Relaxed point defects in Pd6Ag3Te (P21/m)

Each is one defect in a periodic cell, named by the atoms that it adds and removes. Nearby atoms may have rearranged, and its site needn't be the most stable one. Unless it was free, the lattice is the bulk crystal's, which may come from another functional.

One interstitial C atom (Ag24CPd48Te8), relaxed in r2SCAN with the lattice free:
81
Lattice="8.9579 8.1387 0.0384 -0.4961 -8.1387 9.0728 16.9236 -16.2774 18.2224" pbc="T T T"
Pd 1.099 -1.02 1.888
Ag 7.41 3.043 2.728
Pd 0.212 -3.036 3.652
Pd 4.72 -1.037 3.655
Ag 6.526 1.002 4.464
Ag 10.934 3.049 4.66
Pd 3.79 -3.068 5.431
Pd 8.269 -1.051 5.443
Pd 5.558 -5.113 6.23
Pd 5.619 -1.048 6.223
Ag 10.025 1.002 6.405
Pd 7.39 -3.101 7.188
Pd 2.872 -5.106 7.398
Pd 11.83 -1.028 7.436
Te 4.868 -3.09 7.835
Te 13.744 1.002 7.881
Ag 9.044 -5.09 8.232
Ag 8.999 -1.039 8.182
Pd 6.264 -5.142 9.039
Pd 1.739 -7.136 9.112
Pd 15.222 -0.992 9.078
Pd 10.712 -3.048 9.16
Ag 7.964 -7.136 10.046
Ag 7.939 -3.076 10.009
Te 3.144 -9.16 10.333
Te 12.104 -5.082 10.364
Pd 5.11 -7.136 10.767
Pd 14.053 -3.038 10.78
Pd 9.587 -9.183 11.025
Pd 9.587 -5.089 11.025
Ag 6.914 -9.177 11.8
Ag 15.825 -5.075 11.79
Pd 11.36 -7.136 11.981
Pd 11.335 -3.046 11.967
Pd 8.674 -11.236 12.763
Pd 13.125 -9.209 12.762
Pd 8.698 -7.136 12.767
Pd 13.125 -5.063 12.762
Ag 5.999 -11.215 13.544
Ag 14.797 -7.136 13.471
Ag 10.437 -9.183 13.733
Ag 19.453 -5.092 13.773
Pd 12.252 -11.205 14.542
Pd 12.197 -7.136 14.542
C 16.784 -7.136 14.517
Pd 16.741 -9.129 14.552
Pd 16.741 -5.143 14.552
Pd 14.081 -13.225 15.334
Pd 14.02 -9.159 15.341
Ag 9.565 -11.21 15.483
Ag 18.705 -7.136 15.621
Pd 15.852 -11.172 16.299
Pd 15.87 -7.136 16.328
Pd 11.407 -13.201 16.544
Pd 20.365 -9.21 16.583
Te 13.329 -11.183 16.946
Te 22.272 -7.136 16.965
Ag 17.461 -13.234 17.294
Ag 17.506 -9.182 17.343
Pd 14.693 -13.22 18.137
Pd 23.651 -9.191 18.175
Pd 10.254 -15.275 18.278
Pd 19.174 -11.225 18.271
Ag 16.379 -15.275 19.088
Ag 16.401 -11.197 19.12
Te 11.608 -17.329 19.437
Te 20.563 -13.251 19.483
Pd 13.536 -15.275 19.812
Pd 22.515 -11.235 19.891
Pd 18.022 -13.252 20.11
Ag 15.329 -17.336 20.863
Pd 19.822 -15.275 21.082
Pd 19.797 -11.226 21.079
Pd 17.143 -15.275 21.829
Pd 21.644 -13.236 21.877
Ag 14.461 -19.335 22.655
Ag 18.957 -17.32 22.846
Pd 20.77 -15.275 23.63
Pd 25.193 -13.221 23.666
Ag 18.026 -19.34 24.594
Pd 24.29 -15.275 25.408
